Relaxed structures from a DFT study of interstitial O at the Σ5 (310)[001] symmetric tilt grain boundary in CsCl-type RhAl

They can include metastable forms and reference structures, such as a clean host or a free molecule. Learned potentials proposed many of the starting structures, and made any amorphous part.

A periodic cell (Al78ORh78), relaxed in r2SCAN with the first 24 atoms held:
157
Lattice="8.9356 0 0 0 9.419 0 0 0 25.4271" pbc="T T T"
Rh 0 4.357 0
Rh 2.979 4.357 0
Rh 5.957 4.357 0
Al 1.489 8.92 0
Al 4.468 8.92 0
Al 7.446 8.92 0
Rh 0 1.324 1.293
Rh 2.979 1.324 1.293
Rh 5.957 1.324 1.293
Al 1.489 6.071 1.302
Al 4.468 6.071 1.302
Al 7.446 6.071 1.302
Al 1.489 3.238 1.938
Al 4.468 3.238 1.938
Al 7.446 3.238 1.938
Al 1.489 3.238 23.49
Al 4.468 3.238 23.49
Al 7.446 3.238 23.49
Rh 0 1.324 24.134
Rh 2.979 1.324 24.134
Rh 5.957 1.324 24.134
Al 1.489 6.071 24.125
Al 4.468 6.071 24.125
Al 7.446 6.071 24.125
Rh -0.001 7.965 2.074
Rh 2.978 7.964 2.071
Rh 5.957 7.966 2.075
Al 1.489 0.452 3.054
Al 4.468 0.452 3.054
Al 7.446 0.453 3.055
Rh 2.978 5.11 3.056
Rh 5.957 5.111 3.056
Rh 8.935 5.11 3.055
Rh 2.978 2.363 4.016
Rh 5.957 2.364 4.017
Rh 8.935 2.364 4.017
Al 1.488 7.069 3.963
Al 4.468 7.069 3.963
Al 7.446 7.07 3.965
Al 1.487 4.218 4.944
Al 4.468 4.218 4.944
Al 7.446 4.218 4.947
Rh -0.001 8.948 4.947
Rh 2.978 8.945 4.942
Rh 5.957 8.948 4.948
Al 1.487 1.433 5.866
Al 4.468 1.433 5.866
Al 7.446 1.434 5.869
Rh 2.978 6.129 5.853
Rh 5.957 6.13 5.853
Rh 8.934 6.13 5.853
Rh 2.978 3.326 6.843
Rh 5.957 3.324 6.849
Rh 8.935 3.324 6.848
Al 1.487 8.015 6.832
Al 4.469 8.015 6.832
Al 7.446 8.017 6.836
Rh 2.978 0.497 7.733
Rh 5.961 0.498 7.737
Rh 8.93 0.497 7.736
Al 1.486 5.236 7.755
Al 4.469 5.236 7.755
Al 7.445 5.236 7.761
Al 1.506 2.376 8.724
Al 4.448 2.376 8.725
Al 7.446 2.386 8.742
Rh 2.977 7.085 8.685
Rh 5.956 7.09 8.693
Rh 8.934 7.09 8.693
Rh 0.003 4.342 9.648
Rh 2.978 4.341 9.641
Rh 5.952 4.341 9.649
Al 1.506 8.998 9.637
Al 4.448 8.998 9.638
Al 7.445 9.006 9.655
Rh 0.082 1.471 10.529
Rh 5.874 1.471 10.53
Rh 2.977 1.478 10.643
Al 1.488 6.198 10.776
Al 4.467 6.198 10.776
Al 7.445 6.229 10.782
Al 1.504 3.38 11.404
Al 4.449 3.38 11.404
Al 7.446 3.471 11.386
Rh 0.01 8.145 11.417
Rh 2.977 8.102 11.417
Rh 5.944 8.145 11.417
O 7.444 2.092 12.521
Al 1.529 0.498 12.73
Al 4.428 0.498 12.73
Rh 0.019 5.124 12.717
Rh 2.978 5.08 12.727
Rh 5.937 5.124 12.717
Al 7.447 0.321 12.818
Al 1.495 3.315 14.005
Al 4.465 3.315 14.006
Al 7.447 3.267 13.963
Rh 0.021 8.067 14.02
Rh 2.981 8.056 14.015
Rh 5.941 8.067 14.02
Al 1.494 6.143 14.678
Al 4.466 6.143 14.678
Al 7.447 6.149 14.655
Rh 2.981 1.425 14.819
Rh 0.07 1.404 14.891
Rh 5.89 1.404 14.893
Rh 2.98 4.281 15.775
Rh 5.968 4.271 15.755
Rh 8.928 4.271 15.754
Al 1.509 8.932 15.798
Al 4.451 8.932 15.799
Al 7.448 8.946 15.779
Al 1.501 2.335 16.71
Al 4.458 2.335 16.71
Al 7.447 2.329 16.683
Rh 0 7.034 16.74
Rh 5.961 7.035 16.741
Rh 2.98 7.03 16.751
Rh 5.961 0.449 17.699
Rh 8.933 0.449 17.699
Rh 2.979 0.454 17.695
Al 1.482 5.182 17.66
Al 4.477 5.182 17.66
Al 7.447 5.183 17.657
Rh 2.979 3.288 18.584
Rh 5.96 3.284 18.577
Rh 8.934 3.284 18.576
Al 1.488 7.973 18.601
Al 4.471 7.974 18.601
Al 7.447 7.975 18.599
Al 1.489 1.4 19.564
Al 4.469 1.4 19.564
Al 7.447 1.399 19.562
Rh 2.979 6.092 19.573
Rh 5.958 6.093 19.573
Rh 8.935 6.093 19.573
Al 1.487 4.19 20.483
Al 4.471 4.19 20.483
Al 7.447 4.19 20.482
Rh 0 8.918 20.486
Rh 2.979 8.918 20.485
Rh 5.958 8.918 20.486
Rh -0.001 2.341 21.41
Rh 2.978 2.342 21.41
Rh 5.957 2.341 21.41
Al 1.49 7.046 21.462
Al 4.467 7.046 21.462
Al 7.447 7.046 21.462
Al 1.49 0.439 22.376
Al 4.468 0.439 22.376
Al 7.447 0.439 22.376
Rh 0 5.097 22.373
Rh 2.979 5.096 22.373
Rh 5.957 5.097 22.373
Rh 0 7.957 23.353
Rh 2.979 7.958 23.354
Rh 5.957 7.957 23.353

A periodic cell (Al78ORh78), relaxed in r2SCAN with the first 24 atoms held:
157
Lattice="8.9356 0 0 0 9.419 0 0 0 25.4271" pbc="T T T"
Rh 0 4.357 0
Rh 2.979 4.357 0
Rh 5.957 4.357 0
Al 1.489 8.92 0
Al 4.468 8.92 0
Al 7.446 8.92 0
Rh 0 1.324 1.293
Rh 2.979 1.324 1.293
Rh 5.957 1.324 1.293
Al 1.489 6.071 1.302
Al 4.468 6.071 1.302
Al 7.446 6.071 1.302
Al 1.489 3.238 1.938
Al 4.468 3.238 1.938
Al 7.446 3.238 1.938
Al 1.489 3.238 23.49
Al 4.468 3.238 23.49
Al 7.446 3.238 23.49
Rh 0 1.324 24.134
Rh 2.979 1.324 24.134
Rh 5.957 1.324 24.134
Al 1.489 6.071 24.125
Al 4.468 6.071 24.125
Al 7.446 6.071 24.125
Rh 2.977 7.961 2.072
Rh 5.957 7.961 2.073
Rh 8.934 7.963 2.076
Rh -0.001 5.102 3.049
Al 1.49 0.446 3.053
Al 4.467 0.445 3.052
Al 7.445 0.446 3.053
Rh 2.978 5.103 3.052
Rh 5.956 5.103 3.052
Rh -0.001 2.351 4.015
Rh 2.978 2.35 4.015
Rh 5.956 2.351 4.015
Al 1.489 7.059 3.962
Al 4.467 7.059 3.962
Al 7.446 7.059 3.962
Al 1.49 4.202 4.939
Al 4.467 4.202 4.939
Al 7.445 4.203 4.939
Rh -0.001 8.937 4.95
Rh 2.978 8.933 4.946
Rh 5.956 8.934 4.947
Rh -0.001 6.11 5.839
Rh 2.978 6.111 5.847
Rh 5.956 6.111 5.847
Al 1.489 1.415 5.867
Al 4.467 1.413 5.866
Al 7.445 1.415 5.867
Rh 2.979 3.3 6.841
Rh 5.954 3.3 6.841
Rh 8.935 3.305 6.837
Al 1.487 7.997 6.827
Al 4.467 7.995 6.829
Al 7.446 7.996 6.827
Rh -0.001 0.48 7.743
Rh 2.98 0.475 7.748
Rh 5.954 0.475 7.747
Al 1.487 5.21 7.747
Al 4.466 5.21 7.746
Al 7.446 5.21 7.747
Al 4.466 2.345 8.738
Al 1.5 2.363 8.716
Al 7.434 2.363 8.716
Rh 2.979 7.058 8.68
Rh 5.954 7.058 8.68
Rh 8.934 7.056 8.66
Rh 2.984 4.306 9.635
Rh 5.949 4.306 9.635
Rh 8.934 4.325 9.642
Al 1.493 8.948 9.649
Al 7.439 8.948 9.649
Al 4.466 8.965 9.649
Rh 8.933 1.449 10.485
Rh 2.97 1.451 10.636
Rh 5.962 1.451 10.636
Al 1.493 6.157 10.759
Al 4.467 6.16 10.76
Al 7.44 6.157 10.759
Al 4.466 3.34 11.408
Al 1.511 3.362 11.388
Al 7.421 3.362 11.388
Rh 8.934 8.022 11.389
Rh 2.985 8.071 11.412
Rh 5.946 8.071 11.413
Al 1.547 0.376 12.715
Al 7.389 0.377 12.715
Al 4.468 0.496 12.715
O 0 1.363 12.713
Rh 0 4.982 12.715
Rh 2.989 5.071 12.717
Rh 5.946 5.071 12.717
Al 4.47 3.34 14.023
Al 1.514 3.362 14.042
Al 7.426 3.362 14.042
Rh 0.003 8.021 14.038
Rh 2.99 8.069 14.014
Rh 5.951 8.069 14.014
Al 1.496 6.158 14.671
Al 4.47 6.16 14.671
Al 7.443 6.158 14.671
Rh 2.975 1.45 14.792
Rh 5.966 1.45 14.793
Rh 0.003 1.449 14.942
Rh 0.002 4.324 15.788
Rh 2.987 4.305 15.795
Rh 5.952 4.305 15.795
Al 1.497 8.947 15.778
Al 7.443 8.947 15.779
Al 4.47 8.964 15.778
Al 4.47 2.345 16.691
Al 1.502 2.363 16.713
Al 7.437 2.363 16.713
Rh 2.982 7.058 16.749
Rh 5.958 7.058 16.749
Rh 0.002 7.057 16.768
Rh 0.002 0.48 17.684
Rh 2.983 0.475 17.68
Rh 5.956 0.475 17.68
Al 1.49 5.21 17.681
Al 4.469 5.21 17.683
Al 7.448 5.21 17.681
Rh 0.002 3.305 18.591
Rh 2.982 3.3 18.587
Rh 5.957 3.3 18.587
Al 1.49 7.997 18.6
Al 4.469 7.995 18.599
Al 7.449 7.997 18.601
Al 1.491 1.415 19.561
Al 4.469 1.413 19.561
Al 7.447 1.415 19.561
Rh 0.001 6.11 19.589
Rh 2.979 6.111 19.581
Rh 5.957 6.111 19.581
Al 1.491 4.203 20.49
Al 4.469 4.202 20.489
Al 7.446 4.202 20.49
Rh 0.001 8.937 20.478
Rh 2.98 8.933 20.481
Rh 5.957 8.933 20.481
Rh 0 2.351 21.413
Rh 2.979 2.35 21.412
Rh 5.957 2.35 21.412
Al 1.49 7.059 21.465
Al 4.469 7.058 21.466
Al 7.447 7.059 21.465
Al 1.49 0.446 22.374
Al 4.468 0.446 22.375
Al 7.446 0.447 22.374
Rh 0 5.102 22.378
Rh 2.979 5.103 22.376
Rh 5.957 5.103 22.376
Rh 0.001 7.963 23.352
Rh 2.978 7.962 23.354
Rh 5.958 7.962 23.354

A periodic cell (Al78ORh78), relaxed in r2SCAN with the first 24 atoms held:
157
Lattice="8.9356 0 0 0 9.419 0 0 0 25.4271" pbc="T T T"
Rh 0 4.357 0
Rh 2.979 4.357 0
Rh 5.957 4.357 0
Al 1.489 8.92 0
Al 4.468 8.92 0
Al 7.446 8.92 0
Rh 0 1.324 1.293
Rh 2.979 1.324 1.293
Rh 5.957 1.324 1.293
Al 1.489 6.071 1.302
Al 4.468 6.071 1.302
Al 7.446 6.071 1.302
Al 1.489 3.238 1.938
Al 4.468 3.238 1.938
Al 7.446 3.238 1.938
Al 1.489 3.238 23.49
Al 4.468 3.238 23.49
Al 7.446 3.238 23.49
Rh 0 1.324 24.134
Rh 2.979 1.324 24.134
Rh 5.957 1.324 24.134
Al 1.489 6.071 24.125
Al 4.468 6.071 24.125
Al 7.446 6.071 24.125
Rh 0 7.962 2.07
Rh 2.979 7.961 2.072
Rh 5.957 7.962 2.073
Al 1.49 0.446 3.051
Al 4.468 0.446 3.053
Al 7.446 0.446 3.051
Rh -0.001 5.105 3.051
Rh 2.979 5.103 3.053
Rh 5.956 5.103 3.054
Rh 0 2.35 4.002
Rh 2.98 2.352 4.017
Rh 5.955 2.352 4.017
Al 1.49 7.06 3.961
Al 4.468 7.061 3.962
Al 7.445 7.06 3.961
Al 1.49 4.202 4.938
Al 4.467 4.202 4.947
Al 7.445 4.202 4.938
Rh -0.001 8.932 4.938
Rh 2.98 8.936 4.947
Rh 5.955 8.937 4.948
Rh -0.001 6.115 5.842
Rh 2.981 6.113 5.849
Rh 5.954 6.113 5.849
Al 1.489 1.417 5.862
Al 4.467 1.418 5.872
Al 7.445 1.417 5.862
Rh 0 3.295 6.806
Al 1.492 8.003 6.823
Al 4.467 8.002 6.83
Al 7.442 8.002 6.823
Rh 2.981 3.302 6.85
Rh 5.954 3.302 6.85
Rh -0.001 0.476 7.72
Al 1.495 5.213 7.738
Al 7.439 5.213 7.737
Rh 2.981 0.483 7.755
Rh 5.952 0.483 7.755
Al 4.467 5.208 7.765
Al 1.484 2.353 8.728
Al 7.449 2.353 8.728
Rh 2.98 7.068 8.682
Rh 5.954 7.068 8.682
Rh 8.935 7.075 8.664
Al 4.467 2.351 8.758
Rh 8.934 4.296 9.564
Al 1.495 8.97 9.648
Al 7.437 8.97 9.648
Rh 2.972 4.306 9.653
Rh 5.962 4.306 9.653
Al 4.467 8.984 9.67
Rh 8.934 1.406 10.558
Rh 2.963 1.467 10.664
Rh 5.97 1.467 10.664
Al 1.478 6.181 10.702
Al 7.455 6.181 10.703
Al 4.467 6.17 10.757
Al 1.432 3.388 11.397
Al 4.466 3.373 11.419
Al 7.502 3.387 11.398
Rh 2.981 8.08 11.424
Rh 5.951 8.08 11.424
Rh 8.934 8.107 11.413
Al 1.477 0.458 12.715
Al 4.468 0.505 12.714
Al 7.459 0.459 12.715
O 0.002 3.379 12.711
Rh 2.945 5.109 12.717
Rh 5.99 5.108 12.717
Rh 0 5.65 12.725
Al 1.433 3.389 14.03
Al 4.469 3.374 14.011
Al 7.505 3.389 14.03
Rh 0.002 8.109 14.015
Rh 2.986 8.081 14.002
Rh 5.954 8.081 14.002
Al 1.484 6.187 14.731
Al 4.469 6.172 14.674
Al 7.453 6.186 14.732
Rh 2.967 1.469 14.764
Rh 5.972 1.468 14.765
Rh 0.002 1.409 14.871
Rh 2.974 4.307 15.776
Rh 5.964 4.306 15.776
Al 1.499 8.972 15.78
Al 4.47 8.985 15.758
Al 7.44 8.972 15.78
Rh 0.001 4.3 15.861
Al 1.486 2.355 16.7
Al 4.469 2.353 16.671
Al 7.452 2.356 16.7
Rh 2.983 7.07 16.747
Rh 5.956 7.071 16.747
Rh 0.001 7.078 16.765
Rh 0.001 0.479 17.707
Rh 2.983 0.485 17.672
Rh 5.954 0.485 17.673
Al 1.496 5.215 17.69
Al 4.469 5.21 17.663
Al 7.441 5.215 17.69
Rh 0.001 3.298 18.62
Rh 2.982 3.304 18.577
Rh 5.955 3.304 18.577
Al 1.494 8.004 18.605
Al 4.469 8.004 18.598
Al 7.444 8.004 18.605
Al 1.49 1.419 19.566
Al 4.468 1.42 19.556
Al 7.446 1.419 19.566
Rh 0 6.116 19.585
Rh 2.982 6.114 19.579
Rh 5.955 6.115 19.58
Al 1.49 4.203 20.489
Al 4.468 4.203 20.481
Al 7.446 4.203 20.489
Rh 0.001 8.934 20.49
Rh 2.98 8.937 20.48
Rh 5.956 8.937 20.48
Rh 0 2.351 21.424
Rh 2.98 2.353 21.41
Rh 5.955 2.353 21.41
Al 1.49 7.06 21.466
Al 4.468 7.061 21.466
Al 7.446 7.06 21.466
Al 1.49 0.447 22.375
Al 4.468 0.448 22.374
Al 7.446 0.447 22.375
Rh 0 5.106 22.377
Rh 2.98 5.104 22.375
Rh 5.956 5.104 22.375
Rh -0.001 7.962 23.357
Rh 2.978 7.962 23.354
Rh 5.956 7.962 23.355

A periodic cell (Al78ORh78), relaxed in r2SCAN with the first 24 atoms held:
157
Lattice="8.9356 0 0 0 9.419 0 0 0 25.4271" pbc="T T T"
Rh 0 4.357 0
Rh 2.979 4.357 0
Rh 5.957 4.357 0
Al 1.489 8.92 0
Al 4.468 8.92 0
Al 7.446 8.92 0
Rh 0 1.324 1.293
Rh 2.979 1.324 1.293
Rh 5.957 1.324 1.293
Al 1.489 6.071 1.302
Al 4.468 6.071 1.302
Al 7.446 6.071 1.302
Al 1.489 3.238 1.938
Al 4.468 3.238 1.938
Al 7.446 3.238 1.938
Al 1.489 3.238 23.49
Al 4.468 3.238 23.49
Al 7.446 3.238 23.49
Rh 0 1.324 24.134
Rh 2.979 1.324 24.134
Rh 5.957 1.324 24.134
Al 1.489 6.071 24.125
Al 4.468 6.071 24.125
Al 7.446 6.071 24.125
Rh -0.001 7.964 2.071
Rh 2.978 7.965 2.075
Rh 5.956 7.965 2.074
Al 1.489 0.452 3.054
Al 4.467 0.452 3.055
Al 7.445 0.452 3.054
Rh -0.001 5.11 3.056
Rh 2.978 5.11 3.055
Rh 5.956 5.11 3.055
Rh -0.001 2.363 4.016
Rh 2.979 2.363 4.017
Rh 5.956 2.363 4.017
Al 1.489 7.069 3.963
Al 4.467 7.07 3.965
Al 7.445 7.069 3.963
Al 1.49 4.217 4.944
Al 4.467 4.217 4.947
Al 7.444 4.217 4.944
Rh -0.001 8.945 4.942
Rh 2.978 8.948 4.948
Rh 5.956 8.947 4.947
Al 1.489 1.433 5.866
Al 4.467 1.433 5.869
Al 7.444 1.433 5.865
Rh 2.978 6.129 5.853
Rh 5.955 6.13 5.853
Rh 8.935 6.129 5.853
Rh 2.977 3.324 6.849
Rh 5.955 3.324 6.848
Rh 8.934 3.325 6.842
Al 1.49 8.015 6.832
Al 4.466 8.017 6.836
Al 7.443 8.015 6.832
Rh 2.982 0.497 7.738
Rh 5.95 0.497 7.736
Rh 8.934 0.497 7.733
Al 1.49 5.235 7.755
Al 4.466 5.236 7.761
Al 7.443 5.235 7.755
Al 1.469 2.375 8.725
Al 4.467 2.385 8.743
Al 7.463 2.376 8.724
Rh 2.977 7.089 8.692
Rh 5.955 7.089 8.693
Rh 8.934 7.085 8.685
Rh 2.973 4.34 9.649
Rh 5.96 4.342 9.648
Rh 8.934 4.341 9.64
Al 1.468 8.997 9.638
Al 7.463 8.997 9.637
Al 4.466 9.005 9.655
Rh 2.895 1.471 10.53
Rh 6.038 1.471 10.529
Rh 8.933 1.477 10.643
Al 1.488 6.198 10.776
Al 4.465 6.229 10.782
Al 7.444 6.198 10.777
Al 1.47 3.379 11.404
Al 7.461 3.379 11.403
Al 4.467 3.471 11.386
Rh 2.965 8.145 11.417
Rh 5.966 8.144 11.417
Rh 8.933 8.102 11.418
O 4.465 2.092 12.522
Al 1.449 0.498 12.73
Al 7.485 0.498 12.73
Rh 2.958 5.124 12.717
Rh 5.975 5.122 12.718
Rh 8.934 5.08 12.727
Al 4.468 0.321 12.818
Al 1.486 3.315 14.006
Al 4.468 3.268 13.963
Al 7.452 3.315 14.006
Rh 0.002 8.056 14.016
Rh 2.961 8.067 14.02
Rh 5.977 8.067 14.019
Al 1.487 6.143 14.678
Al 4.468 6.149 14.655
Al 7.45 6.143 14.678
Rh 0.002 1.425 14.82
Rh 2.912 1.404 14.893
Rh 6.026 1.404 14.891
Rh 0.001 4.281 15.775
Rh 2.988 4.271 15.755
Rh 5.949 4.271 15.755
Al 1.472 8.932 15.799
Al 4.469 8.946 15.779
Al 7.465 8.932 15.798
Al 1.479 2.335 16.71
Al 4.468 2.329 16.682
Al 7.457 2.336 16.71
Rh 2.982 7.035 16.741
Rh 5.956 7.035 16.74
Rh 0.001 7.03 16.75
Rh 2.982 0.449 17.699
Rh 5.954 0.449 17.699
Rh 0 0.454 17.695
Al 1.498 5.182 17.66
Al 4.468 5.183 17.658
Al 7.438 5.182 17.66
Rh 0.001 3.288 18.584
Rh 2.982 3.284 18.577
Rh 5.955 3.284 18.577
Al 1.492 7.974 18.601
Al 4.468 7.975 18.599
Al 7.445 7.974 18.601
Al 1.49 1.4 19.564
Al 4.468 1.399 19.562
Al 7.445 1.4 19.564
Rh 0 6.092 19.573
Rh 2.979 6.093 19.573
Rh 5.956 6.094 19.573
Al 1.492 4.191 20.483
Al 4.468 4.19 20.482
Al 7.444 4.19 20.483
Rh 0 8.918 20.485
Rh 2.979 8.918 20.486
Rh 5.957 8.918 20.486
Rh 0 2.342 21.41
Rh 2.978 2.341 21.41
Rh 5.956 2.341 21.41
Al 1.489 7.046 21.462
Al 4.468 7.046 21.462
Al 7.447 7.047 21.462
Al 1.489 0.439 22.376
Al 4.468 0.439 22.376
Al 7.447 0.439 22.376
Rh 0 5.096 22.372
Rh 2.979 5.097 22.373
Rh 5.957 5.097 22.373
Rh 0 7.958 23.354
Rh 2.978 7.957 23.353
Rh 5.957 7.958 23.353

A periodic cell (Al78ORh78), relaxed in r2SCAN with the first 24 atoms held:
157
Lattice="8.9356 0 0 0 9.419 0 0 0 25.4271" pbc="T T T"
Rh 0 4.357 0
Rh 2.979 4.357 0
Rh 5.957 4.357 0
Al 1.489 8.92 0
Al 4.468 8.92 0
Al 7.446 8.92 0
Rh 0 1.324 1.293
Rh 2.979 1.324 1.293
Rh 5.957 1.324 1.293
Al 1.489 6.071 1.302
Al 4.468 6.071 1.302
Al 7.446 6.071 1.302
Al 1.489 3.238 1.938
Al 4.468 3.238 1.938
Al 7.446 3.238 1.938
Al 1.489 3.238 23.49
Al 4.468 3.238 23.49
Al 7.446 3.238 23.49
Rh 0 1.324 24.134
Rh 2.979 1.324 24.134
Rh 5.957 1.324 24.134
Al 1.489 6.071 24.125
Al 4.468 6.071 24.125
Al 7.446 6.071 24.125
Rh -0.001 7.967 2.07
Rh 2.979 7.967 2.068
Rh 5.958 7.967 2.071
Rh 2.978 5.116 3.046
Al 1.49 0.456 3.051
Al 4.467 0.456 3.051
Al 7.446 0.457 3.052
Rh 5.958 5.116 3.053
Rh 8.934 5.117 3.053
Rh 2.978 2.365 3.989
Rh 5.958 2.372 4.01
Rh 8.933 2.372 4.01
Al 1.488 7.077 3.96
Al 4.468 7.077 3.96
Al 7.446 7.077 3.961
Al 1.488 4.226 4.934
Al 4.468 4.226 4.934
Al 7.446 4.228 4.946
Rh 2.978 8.957 4.94
Rh 5.957 8.96 4.943
Rh 8.934 8.961 4.943
Rh 2.978 6.141 5.835
Rh 5.957 6.142 5.85
Al 1.488 1.448 5.854
Al 4.467 1.448 5.854
Al 7.445 1.453 5.861
Rh 8.934 6.142 5.85
Rh 2.978 3.322 6.773
Rh 5.958 3.339 6.845
Rh 8.933 3.339 6.845
Al 1.485 8.038 6.822
Al 4.469 8.038 6.822
Al 7.445 8.035 6.821
Rh 2.977 0.534 7.728
Rh 5.961 0.526 7.74
Rh 8.928 0.526 7.74
Al 1.491 5.255 7.744
Al 4.463 5.254 7.744
Al 7.445 5.246 7.765
Al 1.488 2.398 8.725
Al 4.465 2.398 8.725
Al 7.445 2.401 8.747
Rh 5.964 7.115 8.679
Rh 8.925 7.115 8.68
Rh 2.977 7.153 8.652
Rh 2.977 4.271 9.507
Al 1.469 9.056 9.619
Al 4.484 9.057 9.618
Rh 5.956 4.357 9.66
Rh 8.934 4.357 9.661
Al 7.444 9.031 9.652
Rh 2.976 1.549 10.633
Rh 5.957 1.516 10.643
Rh 8.93 1.515 10.643
Al 1.388 6.217 10.685
Al 4.566 6.217 10.684
Al 7.445 6.211 10.845
Al 1.529 3.424 11.421
Al 4.423 3.425 11.421
Al 7.444 3.404 11.426
Rh 0.008 8.153 11.411
Rh 5.944 8.153 11.41
Rh 2.976 8.339 11.396
O 2.977 6.262 11.513
Al 1.502 0.523 12.733
Al 4.455 0.521 12.734
Al 7.446 0.511 12.725
Rh 0.008 5.057 12.792
Rh 5.949 5.059 12.791
Rh 2.979 4.985 13.148
Al 7.448 3.31 14.032
Rh 0.003 8.048 14.002
Rh 2.981 8.016 14.029
Rh 5.959 8.048 14.001
Al 1.465 3.267 14.057
Al 4.496 3.268 14.056
Al 7.448 6.144 14.694
Rh 2.981 1.386 14.82
Rh 5.968 1.396 14.819
Rh 8.929 1.396 14.819
Al 1.452 6.143 14.777
Al 4.507 6.143 14.776
Rh 5.969 4.253 15.816
Rh 8.927 4.252 15.817
Al 1.494 8.919 15.777
Al 4.467 8.918 15.776
Al 7.448 8.911 15.782
Rh 2.98 4.211 15.858
Al 1.49 2.304 16.718
Al 4.47 2.304 16.718
Al 7.447 2.306 16.712
Rh 2.98 7.023 16.766
Rh 5.964 7.025 16.767
Rh 8.932 7.025 16.767
Rh 0.002 0.437 17.688
Rh 2.98 0.437 17.691
Rh 5.958 0.437 17.688
Al 1.492 5.166 17.692
Al 4.467 5.166 17.692
Al 7.448 5.171 17.693
Rh -0.001 3.266 18.598
Rh 2.98 3.265 18.609
Rh 5.96 3.266 18.598
Al 1.491 7.967 18.613
Al 4.469 7.967 18.613
Al 7.447 7.969 18.62
Al 1.49 1.388 19.57
Al 4.468 1.388 19.57
Al 7.447 1.387 19.568
Rh 0.001 6.084 19.589
Rh 2.979 6.086 19.588
Rh 5.957 6.083 19.589
Al 1.49 4.178 20.496
Al 4.468 4.178 20.496
Al 7.447 4.178 20.494
Rh 0.001 8.912 20.489
Rh 2.979 8.912 20.49
Rh 5.957 8.912 20.489
Rh -0.001 2.333 21.417
Rh 2.978 2.333 21.417
Rh 5.958 2.333 21.417
Al 1.49 7.042 21.47
Al 4.468 7.042 21.47
Al 7.447 7.043 21.471
Al 1.49 0.436 22.382
Al 4.468 0.436 22.382
Al 7.447 0.436 22.381
Rh 0 5.092 22.38
Rh 2.979 5.094 22.379
Rh 5.957 5.092 22.379
Rh -0.001 7.955 23.357
Rh 2.978 7.956 23.357
Rh 5.956 7.956 23.357
